Relaxed structures from a DFT study of the (201)[010] symmetric tilt grain boundary in rutile SnO2

They can include metastable forms and reference structures, such as a clean host or a free molecule. Learned potentials proposed many of the starting structures, and made any amorphous part.

One form of the boundary (64 O and 32 Sn atoms), relaxed in r2SCAN:
96
Lattice="4.7596 0 0 0 7.9769 0 0.8733 -0.8145 30.8537" pbc="T T T"
Sn 2.38 0 0
O 3.326 1.829 0.165
O 0.978 3.473 0.65
Sn 4.754 5.261 1.012
O 3.813 7.083 1.237
O 1.418 0.764 1.631
Sn 2.384 2.583 1.838
O 3.368 4.369 2.248
O 0.97 6.022 2.699
Sn 4.792 7.832 2.896
O 3.787 1.649 3
O 1.293 3.398 3.401
Sn 2.325 5.121 3.918
O 3.41 6.844 4.155
O 1.08 0.656 4.46
Sn 4.754 2.48 4.595
O 3.308 3.902 5.186
O 3.565 1.385 5.769
O 1.475 5.953 5.76
Sn 2.525 7.667 5.828
O 0.706 3.438 6.235
Sn 2.51 2.723 6.802
O 1.535 0.917 7.165
O 3.983 7.006 7.228
Sn 0.477 5.335 7.475
O 2.046 4.127 8.151
O 3.864 2.175 8.376
Sn 0.268 0.51 8.652
O 1.29 6.676 8.875
O 4.245 4.807 9.291
Sn 2.886 3.33 9.807
O 1.695 1.525 9.972
O 4.125 -0.233 10.348
Sn 0.463 6 10.645
O 1.555 4.253 11.023
O 3.832 2.489 11.382
Sn 2.753 0.726 11.559
O 1.821 6.905 11.856
O 4.208 5.22 12.263
Sn 0.467 3.436 12.578
O 1.417 1.633 12.836
O 3.77 -0.018 13.239
Sn 2.826 6.15 13.51
O 1.853 4.349 13.784
O 4.244 2.697 14.234
Sn 0.42 0.871 14.469
O 1.393 7.039 14.707
O 3.783 5.401 15.177
Sn 2.816 3.581 15.427
O 1.85 1.761 15.677
O 4.24 0.124 16.147
Sn 5.213 6.292 16.385
O 1.389 4.466 16.62
O 3.78 2.813 17.07
Sn 2.807 1.013 17.343
O 1.863 7.181 17.615
O 4.215 5.53 18.017
Sn 5.166 3.726 18.276
O 1.425 1.942 18.59
O 3.812 0.257 18.998
Sn 2.88 6.436 19.294
O 1.801 4.674 19.472
O 4.078 2.909 19.831
Sn 5.17 1.163 20.209
O 1.508 7.395 20.506
O 3.938 5.637 20.882
Sn 2.746 3.833 21.047
O 1.388 2.355 21.563
O 4.343 0.486 21.978
Sn 5.365 6.653 22.202
O 1.769 4.987 22.478
O 3.587 3.036 22.702
Sn 5.156 1.828 23.379
O 1.649 0.157 23.625
O 4.098 6.246 23.689
Sn 3.123 4.44 24.052
O 4.927 3.724 24.618
Sn 3.108 -0.504 25.026
O 4.158 1.209 25.093
O 2.068 5.778 25.085
O 2.325 3.261 25.667
Sn 0.879 4.683 26.259
O 4.553 6.506 26.394
O 2.223 0.319 26.698
Sn 3.308 2.041 26.936
O 4.34 3.764 27.452
O 1.846 5.513 27.853
Sn 0.841 -0.67 27.958
O 4.663 1.14 28.155
O 2.265 2.794 28.606
Sn 3.249 4.58 29.015
O 4.215 6.398 29.223
O 1.82 0.08 29.617
Sn 0.879 1.902 29.842
O 4.655 3.689 30.203
O 2.307 5.333 30.688

One form of the boundary (64 O and 32 Sn atoms), relaxed in r2SCAN:
96
Lattice="4.7596 0 0 0 7.9769 0 -0.9202 -3.9539 30.9237" pbc="T T T"
Sn 0 0 0
O 0.96 1.817 0.233
O 3.347 3.46 0.687
Sn 2.381 5.265 0.977
O 1.426 7.087 1.202
O 3.799 0.755 1.654
Sn -0.003 2.567 1.893
O 0.977 4.366 2.204
O 3.362 6.027 2.62
Sn 2.394 -0.139 2.861
O 1.382 1.658 3.124
O 3.735 3.324 3.51
Sn -0.035 5.081 3.868
O 0.989 6.889 4.068
O 3.353 0.653 4.493
Sn 2.348 2.443 4.776
O 1.357 4.217 5.17
O 3.654 5.955 5.401
Sn 0.04 -0.306 5.663
O 0.95 1.519 6.024
O 3.575 3.366 6.182
Sn 2.47 5.046 6.767
O 1.009 6.414 7.138
O 3.601 0.189 7.192
Sn 4.473 2.17 7.611
O 2.749 2.648 8.374
O 3.364 5.348 8.605
Sn 4.37 -0.881 8.776
O 0.666 0.797 8.765
O 0.553 3.341 9.243
Sn 1.921 1.809 9.914
O 2.945 -0.053 10.052
O 0.528 6.18 10.358
Sn 4.238 4.421 10.542
O 3.247 2.703 11.106
O 0.959 0.964 11.51
Sn 1.936 -0.838 11.636
O 2.878 5.325 11.783
O 0.531 3.692 12.247
Sn 4.311 1.895 12.655
O 3.348 0.059 12.871
O 0.984 -1.587 13.303
Sn 1.919 4.565 13.499
O 2.878 2.771 13.813
O 0.485 1.127 14.311
Sn 4.302 -0.697 14.522
O 3.357 5.456 14.709
O 0.958 3.834 15.185
Sn 1.92 2.011 15.462
O 2.881 0.189 15.739
O 0.482 -1.433 16.215
Sn -0.463 4.72 16.402
O 3.355 2.896 16.613
O 0.961 1.252 17.111
Sn 1.921 -0.542 17.425
O 2.855 5.61 17.621
O 0.492 3.964 18.053
Sn -0.471 2.128 18.269
O 3.308 0.331 18.676
O 0.962 -1.302 19.141
Sn 1.903 4.861 19.288
O 2.881 3.059 19.414
O 0.593 1.32 19.817
Sn -0.399 -0.398 20.382
O 3.311 -2.157 20.565
O 0.894 4.076 20.872
Sn 1.918 2.214 21.01
O 3.287 0.682 21.681
Sn -0.531 4.904 22.148
O 3.173 3.226 22.159
O 0.475 -1.325 22.319
O 1.09 1.375 22.55
Sn -0.633 1.853 23.313
O 0.238 3.834 23.732
O 2.831 -2.391 23.786
Sn 1.37 -1.023 24.156
O 0.264 0.657 24.741
O 2.89 2.504 24.9
Sn 3.799 4.329 25.261
O 0.186 -1.932 25.522
O 2.482 -0.194 25.754
Sn 1.491 1.58 26.148
O 0.486 3.37 26.431
O 2.85 -2.866 26.856
Sn 3.875 -1.058 27.056
O 0.104 0.699 27.413
O 2.457 2.365 27.8
Sn 1.445 4.162 28.063
O 0.477 -2.004 28.304
O 2.862 -0.343 28.72
Sn 3.842 1.456 29.031
O 0.041 3.268 29.269
O 2.413 -3.064 29.721
Sn 1.458 -1.242 29.947
O 0.492 0.563 30.237
O 2.879 2.206 30.69

One form of the boundary (64 O and 32 Sn atoms), relaxed in r2SCAN:
96
Lattice="4.7596 0 0 0 7.9769 0 -1.1103 2.5709 30.5459" pbc="T T T"
Sn 2.38 0 0
O 1.465 1.838 0.21
O 3.826 3.441 0.73
Sn -0.003 5.273 0.954
O 0.916 7.111 1.152
O 3.284 0.724 1.724
Sn 2.376 2.571 1.908
O 1.437 4.4 2.151
O 3.831 6.009 2.634
Sn 0.005 7.836 2.864
O 0.883 1.717 3.037
O 3.324 3.314 3.586
Sn 2.379 5.139 3.827
O 1.474 6.982 4.011
O 3.937 0.572 4.649
Sn 0.005 2.442 4.77
O 0.984 4.234 5.105
O 3.395 5.941 5.408
O 1.658 1.623 5.721
Sn 2.399 7.725 5.71
O 3.713 3.217 6.399
Sn -0.084 5.013 6.712
O 1.096 6.692 6.864
Sn 2.205 2.455 7.557
O 0.488 1.657 7.984
O 2.906 8.302 7.954
O 3.716 5.646 8.244
O 1.299 4.314 8.275
Sn 2 6.445 8.672
O 3.108 2.703 9.364
Sn 4.288 1.024 9.516
O 0.491 7.206 9.83
Sn 1.805 3.738 10.517
O 2.548 5.613 10.509
O 0.807 1.954 10.822
O 3.221 8.223 11.123
Sn 4.2 6.433 11.462
O 0.267 4.562 11.579
O 2.733 2.993 12.212
Sn 1.825 1.151 12.4
O 0.883 7.303 12.641
O 3.324 5.708 13.198
Sn 4.199 3.847 13.36
O 0.383 2.026 13.603
O 2.769 8.39 14.072
Sn 1.831 6.563 14.326
O 0.926 4.713 14.497
O 3.277 3.12 15.061
Sn -0.555 1.285 15.273
O 0.372 7.428 15.485
O 2.723 5.835 16.049
Sn 1.818 3.985 16.22
O 0.88 2.158 16.474
O 3.267 8.522 16.943
Sn -0.55 6.7 17.185
O 0.325 4.84 17.348
O 2.766 3.245 17.904
Sn 1.824 9.397 18.146
O 0.916 7.555 18.334
O 3.383 5.986 18.967
Sn -0.55 4.115 19.084
O 0.429 2.325 19.423
O 2.842 8.593 19.724
O 1.102 4.935 20.037
Sn 1.844 6.81 20.029
O 3.158 3.342 20.716
Sn -0.639 9.524 21.03
O 0.541 7.845 21.182
Sn 1.649 4.103 21.874
O -0.067 4.902 22.302
O 2.35 6.234 22.27
O 0.744 2.246 22.592
O 3.161 8.891 22.561
Sn 1.445 8.093 22.989
O 2.554 3.856 23.682
Sn 3.733 5.535 23.834
O -0.064 7.331 24.147
Sn 1.25 2.822 24.836
O 1.992 8.925 24.825
O 0.254 4.607 25.138
O 2.666 6.314 25.441
Sn 3.644 8.105 25.776
O -0.288 9.976 25.897
O 2.175 3.566 26.535
Sn 1.271 5.409 26.719
O 0.326 7.233 26.96
O 2.766 8.831 27.509
Sn 3.644 2.712 27.682
O -0.181 4.539 27.912
O 2.213 6.148 28.395
Sn 1.273 7.977 28.638
O 0.365 9.824 28.822
O 2.733 3.436 29.393
Sn 3.653 5.275 29.592
O -0.176 7.107 29.816
O 2.185 8.71 30.336

One form of the boundary (64 O and 32 Sn atoms), relaxed in r2SCAN:
96
Lattice="4.7596 0 0 0 7.9769 0 1.1096 2.5706 30.5464" pbc="T T T"
Sn 0 0 0
O 0.915 1.838 0.21
O 3.314 3.441 0.73
Sn 2.383 5.273 0.954
O 1.464 7.112 1.152
O 3.855 0.724 1.724
Sn 4.763 2.571 1.908
O 0.943 4.4 2.151
O 3.309 6.009 2.634
Sn 2.374 7.836 2.864
O 1.497 1.717 3.037
O 3.816 3.314 3.586
Sn 4.761 5.139 3.827
O 0.906 6.982 4.011
O 3.202 0.572 4.649
Sn 2.375 2.442 4.77
O 1.396 4.234 5.105
O 3.744 5.941 5.408
O 0.722 1.623 5.721
Sn 4.741 7.725 5.71
O 3.427 3.218 6.399
Sn 2.464 5.013 6.712
O 1.284 6.692 6.864
Sn 4.935 2.455 7.558
O 1.892 1.658 7.984
O 4.234 8.302 7.955
O 3.423 5.646 8.245
O 1.081 4.314 8.275
Sn 0.379 6.444 8.672
O 4.031 2.703 9.365
Sn 2.851 1.024 9.516
O 1.888 7.206 9.83
Sn 0.574 3.738 10.517
O 4.592 5.613 10.509
O 1.573 1.954 10.822
O 3.918 8.223 11.123
Sn 2.939 6.433 11.462
O 2.113 4.562 11.579
O 4.406 2.993 12.213
Sn 0.554 1.151 12.4
O 1.496 7.303 12.642
O 3.815 5.708 13.198
Sn 2.94 3.847 13.361
O 1.997 2.026 13.603
O 4.37 8.39 14.073
Sn 0.548 6.563 14.326
O 1.454 4.713 14.497
O 3.862 3.12 15.061
Sn 2.935 1.285 15.273
O 2.007 7.428 15.485
O 4.416 5.834 16.05
Sn 5.321 3.985 16.22
O 1.499 2.158 16.474
O 3.872 8.522 16.943
Sn 2.929 6.7 17.186
O 2.054 4.84 17.348
O 4.373 3.245 17.905
Sn 5.315 9.397 18.146
O 1.463 7.555 18.334
O 3.756 5.986 18.968
Sn 2.93 4.115 19.085
O 1.951 2.324 19.423
O 4.297 8.593 19.724
O 1.278 4.935 20.037
Sn 5.295 6.809 20.029
O 3.981 3.341 20.717
Sn 3.018 9.523 21.03
O 1.838 7.844 21.182
Sn 5.49 4.103 21.875
O 2.446 4.902 22.302
O 4.788 6.233 22.271
O 1.635 2.245 22.592
O 3.977 8.889 22.562
Sn 0.935 8.093 22.989
O 4.585 3.856 23.683
Sn 3.406 5.535 23.834
O 2.443 7.33 24.148
Sn 1.129 2.822 24.837
O 5.147 8.924 24.825
O 2.125 4.607 25.138
O 4.473 6.313 25.442
Sn 3.495 8.105 25.777
O 2.667 9.976 25.898
O 4.963 3.565 26.536
Sn 1.109 5.409 26.72
O 2.053 7.233 26.96
O 4.372 8.83 27.509
Sn 3.495 2.712 27.682
O 2.56 4.538 27.913
O 4.926 6.147 28.395
Sn 1.106 7.977 28.639
O 2.014 9.823 28.822
O 4.405 3.436 29.394
Sn 3.486 5.274 29.592
O 2.555 7.107 29.817
O 4.954 8.709 30.337

One form of the boundary (124 O and 62 Sn atoms), relaxed in r2SCAN:
186
Lattice="4.7596 7.9769 0 -4.7596 7.9769 0 0.6102 1.8431 30.6849" pbc="T T T"
Sn 0 11.96 0.029
O 0.944 5.819 0.223
O 0.923 13.794 0.258
O -1.446 7.437 0.723
O 3.323 7.432 0.74
Sn -2.403 9.257 0.946
Sn 2.397 9.269 0.941
O 1.44 3.118 1.152
O 1.47 11.099 1.173
O -0.922 4.737 1.674
O -0.944 12.696 1.728
Sn 0.005 6.567 1.895
Sn -0.014 14.529 1.951
O -3.823 8.372 2.15
O 0.955 8.386 2.132
O -1.449 10.006 2.612
O 3.344 9.998 2.612
Sn -2.405 11.813 2.867
Sn 2.442 11.824 2.871
O 1.413 5.661 3.127
O 1.439 13.626 3.131
O -0.951 7.315 3.552
O 3.773 7.295 3.609
Sn -0.006 1.15 3.833
Sn -0.011 9.136 3.788
O 0.932 2.983 4.026
O 0.961 10.956 3.982
O -1.346 4.596 4.564
O -1.469 12.582 4.62
Sn -2.348 6.403 4.779
Sn 2.301 6.392 4.816
O -3.364 8.199 5.02
O 1.386 8.225 5.028
O 3.772 9.929 5.444
O -0.936 9.961 5.421
Sn 0.055 11.743 5.64
Sn 0.072 3.755 5.811
O 1.197 13.369 6.1
O 0.919 5.606 6.189
O -1.342 7.229 6.306
O 3.411 7.108 6.353
Sn 2.4 8.986 6.607
Sn -2.399 9.081 6.618
O 1.418 2.808 6.847
O 1.461 10.785 6.801
O -1.009 4.655 7.736
Sn -0.183 6.648 7.816
Sn -0.315 14.772 8.017
O -3.356 7.746 8.124
O 1.389 7.855 8.136
O 3.711 9.024 8.125
O -1.036 9.069 8.075
Sn 1.823 12.279 8.135
O -0.181 12.701 8.05
O 1.675 10.608 9.443
O -3.03 10.463 9.53
O -1.143 6.84 9.67
Sn -2.137 8.733 9.673
Sn 2.572 8.783 9.734
O 3.546 6.903 9.812
O 1.41 13.059 10.125
O 1.152 5.221 10.299
Sn 0.488 3.398 10.681
Sn 0.336 11.388 10.74
O -0.619 9.568 10.868
O 4.079 9.6 10.874
O -3.024 7.83 11.287
O 1.689 7.933 11.329
Sn -1.994 6.045 11.39
Sn 2.575 6.06 11.427
O -1.11 4.214 11.696
O -1.173 12.239 11.712
O 1.239 2.59 12.394
O 1.25 10.598 12.352
Sn -4.486 8.731 12.456
Sn 0.263 8.774 12.531
O -0.675 14.885 12.632
O -0.633 6.922 12.669
O 1.748 13.284 13.096
O 1.741 5.325 13.211
Sn 2.729 11.486 13.443
Sn -2.095 11.488 13.492
O 3.622 9.637 13.665
O -1.162 9.654 13.693
O -3.543 8.016 14.148
O 1.213 8.031 14.189
Sn 0.309 14.158 14.31
Sn 0.291 6.199 14.387
O -0.624 4.37 14.646
O -0.603 12.332 14.587
O 1.788 10.745 15.147
O -2.993 10.755 15.199
Sn 2.711 8.901 15.333
Sn -2.101 8.896 15.352
O 3.604 7.042 15.486
O -1.178 7.052 15.538
O 1.234 13.427 16.039
O 1.213 5.465 16.098
Sn 0.319 11.598 16.298
Sn 0.301 3.639 16.375
O -0.602 9.766 16.496
O 4.153 9.781 16.537
O 1.772 8.143 16.992
O -3.012 8.16 17.02
Sn -2.119 6.311 17.241
Sn 2.705 6.309 17.192
O -1.131 12.472 17.474
O -1.138 4.513 17.589
O 1.243 10.875 18.016
O 1.286 2.912 18.053
Sn 0.347 9.023 18.153
Sn 5.096 9.066 18.228
O -0.64 7.199 18.333
O -0.629 15.207 18.291
O 1.783 5.558 18.972
O 1.72 13.583 18.988
Sn -1.965 11.737 19.258
Sn 2.604 11.752 19.295
O -1.079 9.864 19.356
O 3.635 9.967 19.398
O -3.469 8.197 19.811
O 1.229 8.229 19.816
Sn 0.274 6.409 19.945
Sn 0.122 14.399 20.004
O -0.542 12.576 20.386
O -0.799 4.738 20.56
O -2.935 10.894 20.873
Sn -1.962 9.014 20.951
Sn 2.748 9.064 21.011
O 1.754 10.957 21.015
O -1.064 7.188 21.242
O 3.641 7.334 21.155
O -0.779 9.942 22.548
O 0.791 5.096 22.635
Sn -1.213 5.518 22.55
O 1.647 8.728 22.61
O -3.101 8.773 22.56
O 3.966 10.051 22.561
Sn 0.925 3.025 22.668
Sn 0.793 11.149 22.869
O 1.62 13.142 22.949
O -0.808 14.989 23.838
O -0.851 7.012 23.884
Sn 3.009 8.715 24.067
Sn -1.789 8.811 24.078
O -2.801 10.689 24.332
O 1.952 10.568 24.379
O -0.309 12.191 24.496
O -0.587 4.428 24.585
Sn 0.538 14.042 24.874
Sn 0.556 6.053 25.045
O -3.162 7.868 25.241
O 1.546 7.836 25.264
O -0.776 9.572 25.657
O 3.975 9.598 25.665
Sn -1.691 11.405 25.869
Sn 2.959 11.394 25.906
O 2.079 5.214 26.065
O 1.957 13.201 26.121
O -0.351 6.841 26.703
O -0.322 14.814 26.659
Sn 0.621 8.661 26.897
Sn 0.616 16.647 26.852
O -3.162 10.502 27.076
O 1.561 10.482 27.132
O -0.829 4.171 27.554
O -0.802 12.136 27.558
Sn -1.831 5.973 27.814
Sn 3.015 5.984 27.818
O -2.734 7.799 28.073
O 2.06 7.791 28.073
O 4.434 9.425 28.535
O -0.345 9.411 28.553
Sn 0.624 3.268 28.734
Sn 0.605 11.23 28.79
O 1.554 5.101 28.956
O 1.532 13.059 29.011
O -0.86 6.698 29.512
O -0.83 14.679 29.533
Sn -1.787 8.528 29.744
Sn 3.013 8.54 29.739
O -2.713 10.365 29.945
O 2.057 10.359 29.962
O -0.312 4.003 30.427
O -0.334 11.978 30.462
Sn 0.61 5.837 30.656

One form of the boundary (68 O and 34 Sn atoms), relaxed in r2SCAN:
102
Lattice="4.7596 0 0 0 7.9769 0 1.2441 -0.4694 33.1807" pbc="T T T"
Sn 0 0 0
O 3.792 1.818 0.253
O 1.424 3.457 0.723
Sn 2.398 5.267 0.951
O 3.336 7.093 1.201
O 0.964 0.767 1.647
Sn 4.748 2.567 1.92
O 3.812 4.383 2.175
O 1.4 6.032 2.584
Sn 2.347 7.829 2.859
O 3.364 1.632 3.171
O 1.001 3.327 3.559
Sn 4.827 5.13 3.851
O 3.74 6.886 4.074
O 1.249 0.66 4.424
Sn 2.339 2.403 4.788
O 3.46 4.147 5.031
O 1.151 5.941 5.429
Sn 4.658 7.758 5.663
O 3.311 1.255 6.18
O 1.471 3.131 6.505
Sn 2.535 4.95 6.655
O 3.855 6.497 7.069
O 0.777 0.548 7.324
Sn 2.254 1.852 8.002
O 3.532 3.521 8.106
O 1.638 5.388 8.397
Sn 0.543 7.054 8.654
O 2.216 0.104 9.235
Sn 2.933 4.417 9.812
O 1.692 2.767 9.875
O 4.131 6.127 9.876
O 4.424 0.878 10.358
Sn 3.087 7.52 11.013
O 2.032 5.618 11.203
O 4.099 3.774 11.411
Sn 0.628 2.173 11.602
O 1.696 0.43 12.147
O 4.003 6.665 12.635
Sn 2.986 4.893 12.868
O 1.914 3.109 12.976
O 4.371 1.423 13.343
Sn 0.623 7.637 13.753
O 1.587 5.814 14.039
O 3.96 4.113 14.454
Sn 2.977 2.302 14.599
O 2.028 0.521 14.933
O 4.427 6.856 15.425
Sn 0.624 5.045 15.68
O 1.578 3.219 15.846
O 3.96 1.579 16.286
Sn 3.002 -0.235 16.59
O 2.044 5.929 16.895
O 4.425 4.288 17.334
Sn 5.38 2.463 17.501
O 1.577 0.651 17.756
O 3.975 6.987 18.247
Sn 3.027 5.205 18.582
O 2.043 3.395 18.726
O 4.416 1.694 19.142
Sn 5.381 -0.13 19.428
O 1.633 6.084 19.838
O 4.09 4.399 20.204
Sn 3.018 2.614 20.313
O 2 0.842 20.546
O 4.308 7.078 21.033
Sn 5.376 5.334 21.578
O 1.905 3.733 21.769
O 3.971 1.89 21.978
Sn 2.917 -0.012 22.167
O 1.58 6.629 22.823
O 1.873 1.381 23.305
O 4.312 4.74 23.306
Sn 3.071 3.091 23.368
O 3.788 7.404 23.945
Sn 5.461 0.453 24.526
O 4.366 2.119 24.784
O 2.472 3.987 25.075
Sn 3.749 5.656 25.179
O 5.226 6.96 25.857
O 2.149 1.011 26.111
Sn 3.468 2.558 26.526
O 4.532 4.376 26.676
O 2.692 6.252 27.001
Sn 1.346 -0.251 27.517
O 4.853 1.566 27.752
O 2.544 3.361 28.149
Sn 3.665 5.105 28.392
O 4.754 6.847 28.757
O 2.264 0.622 29.106
Sn 1.176 2.378 29.33
O 5.002 4.18 29.622
O 2.639 5.875 30.01
Sn 3.656 -0.322 30.322
O 4.604 1.476 30.596
O 2.192 3.125 31.005
Sn 1.256 4.94 31.261
O 5.04 6.741 31.533
O 2.668 0.415 31.98
Sn 3.605 2.24 32.229
O 4.58 4.05 32.458
O 2.211 5.689 32.928
